Relaxed surfaces of Sr2CeIrO6 (P21/c)

Miller indices refer to the conventional cell with roughly a = 5.8 Å, b = 5.8 Å, c = 10.1 Å, beta = 125.1°. A slab's termination, or an adsorbate's site, needn't be the most stable one. Unless it was free, the lattice is the bulk crystal's, which may come from another functional.

A (001) slab with NH3 added as an adsorbate (8 Ce, 3 H, 8 Ir, 1 N, 48 O and 16 Sr atoms, net moment 6.7 μB), relaxed in RPBE with the first 40 atoms held:
84
Lattice="5.913 5.9688 0 -5.913 5.9688 0 0 0 30.6958" pbc="T T F"
O -2.437 3.179 6.619
O -2.437 9.148 6.619
O -0.301 6.124 6.738
O 5.612 6.124 6.738
Sr -0.035 2.65 6.884
Sr -2.702 5.713 6.897
Sr 3.211 5.713 6.897
Sr -0.035 8.619 6.884
O 1.181 4.283 8.433
O -4.18 7.106 8.417
O 1.733 7.106 8.417
O 1.181 10.252 8.433
Ce -2.931 2.973 8.742
Ir -5.837 5.958 8.72
Ir 0.076 5.958 8.72
Ce -2.931 8.941 8.742
O -1.07 1.671 9.024
O -1.602 4.816 9.049
O 4.311 4.816 9.049
O -1.07 7.64 9.024
O -5.424 5.86 10.731
O 0.489 5.86 10.731
Sr 0.001 3.198 10.836
Sr 0.001 9.167 10.836
Sr -2.843 6.183 10.861
Sr 3.07 6.183 10.861
O 2.582 2.875 10.966
O 2.582 8.844 10.966
O -1.28 1.771 12.619
O -1.702 4.609 12.615
O 4.211 4.609 12.615
O -1.28 7.74 12.619
Ir -2.88 2.984 12.944
Ce -5.837 5.969 12.944
Ce 0.076 5.969 12.944
Ir -2.88 8.953 12.944
O 1.433 4.198 13.27
O -4.059 7.329 13.273
O 1.854 7.329 13.273
O 1.433 10.167 13.27
O -2.429 3.095 14.924
O -2.428 9.064 14.916
Sr 2.993 5.755 15.046
Sr 0.156 2.775 15.072
Sr -2.923 5.759 15.053
Sr 0.154 8.744 15.074
O -0.336 6.067 15.17
O 5.59 6.07 15.168
O 1.28 4.36 16.817
O -4.209 7.185 16.81
O 1.693 7.181 16.795
O 1.29 10.328 16.826
Ce -2.834 2.968 17.113
Ir -5.809 5.981 17.145
Ir 0.093 5.973 17.147
Ce -2.833 8.953 17.122
O -1.044 1.653 17.429
O 4.414 4.792 17.443
O -1.056 7.605 17.446
O -1.514 4.774 17.461
O -5.412 5.923 19.135
O 0.486 5.899 19.142
O 2.721 2.971 19.275
O 2.634 8.826 19.29
Sr 0.124 3.123 19.358
Sr 3.094 6.023 19.386
Sr -2.801 6.108 19.369
Sr 0.048 9.09 19.366
O -1.392 1.637 20.987
O -1.459 4.46 21.026
O -1.381 7.584 21.027
O -1.43 10.459 21.045
Ir -2.853 3.032 21.167
Ir -2.85 8.996 21.25
Ce -5.748 6.029 21.337
Ce 0.173 6.024 21.349
O -4.233 4.423 21.42
O -4.208 7.545 21.442
O 1.712 7.553 21.437
O 1.661 4.439 21.452
N -2.58 9.036 23.337
H -1.592 9.083 23.602
H 2.848 3.891 23.707
H -2.999 8.197 23.749

A (001) slab (8 Ce, 8 Ir, 48 O and 16 Sr atoms, net moment 6.8 μB), relaxed in RPBE with the first 40 atoms held:
80
Lattice="5.913 5.9688 0 -5.913 5.9688 0 0 0 30.6958" pbc="T T F"
O -2.437 3.179 6.619
O -2.437 9.148 6.619
O -0.301 6.124 6.738
O 5.612 6.124 6.738
Sr -0.035 2.65 6.884
Sr -2.702 5.713 6.897
Sr 3.211 5.713 6.897
Sr -0.035 8.619 6.884
O 1.181 4.283 8.433
O -4.18 7.106 8.417
O 1.733 7.106 8.417
O 1.181 10.252 8.433
Ce -2.931 2.973 8.742
Ir -5.837 5.958 8.72
Ir 0.076 5.958 8.72
Ce -2.931 8.941 8.742
O -1.07 1.671 9.024
O -1.602 4.816 9.049
O 4.311 4.816 9.049
O -1.07 7.64 9.024
O -5.424 5.86 10.731
O 0.489 5.86 10.731
Sr 0.001 3.198 10.836
Sr 0.001 9.167 10.836
Sr -2.843 6.183 10.861
Sr 3.07 6.183 10.861
O 2.582 2.875 10.966
O 2.582 8.844 10.966
O -1.28 1.771 12.619
O -1.702 4.609 12.615
O 4.211 4.609 12.615
O -1.28 7.74 12.619
Ir -2.88 2.984 12.944
Ce -5.837 5.969 12.944
Ce 0.076 5.969 12.944
Ir -2.88 8.953 12.944
O 1.433 4.198 13.27
O -4.059 7.329 13.273
O 1.854 7.329 13.273
O 1.433 10.167 13.27
O -2.429 3.096 14.922
O -2.429 9.065 14.922
Sr 0.156 2.776 15.074
Sr -2.922 5.761 15.052
Sr 2.992 5.76 15.052
Sr 0.155 8.745 15.074
O -0.325 6.066 15.173
O 5.589 6.068 15.171
O 1.281 4.357 16.838
O -4.212 7.183 16.815
O 1.699 7.183 16.813
O 1.282 10.326 16.834
Ce -2.832 2.977 17.104
Ce -2.833 8.946 17.104
Ir -5.819 5.979 17.153
Ir 0.093 5.978 17.155
O -1.051 1.652 17.427
O 4.395 4.787 17.445
O -1.053 7.621 17.429
O -1.519 4.786 17.451
O -5.447 5.918 19.143
O 0.464 5.918 19.147
O 2.692 2.923 19.285
O 2.682 8.878 19.286
Sr 0.089 3.119 19.379
Sr -2.826 6.059 19.396
Sr 3.088 6.057 19.393
Sr 0.083 9.087 19.375
O -1.4 1.63 21.006
O -1.439 4.467 21.048
O -1.402 7.598 21.008
O -1.439 10.438 21.043
Ir -2.849 3.043 21.172
Ir -2.85 9.012 21.171
O -4.224 4.456 21.383
O 1.686 4.454 21.384
Ce -5.748 6.038 21.376
Ce 0.166 6.039 21.377
O -4.224 7.574 21.38
O 1.691 7.575 21.386
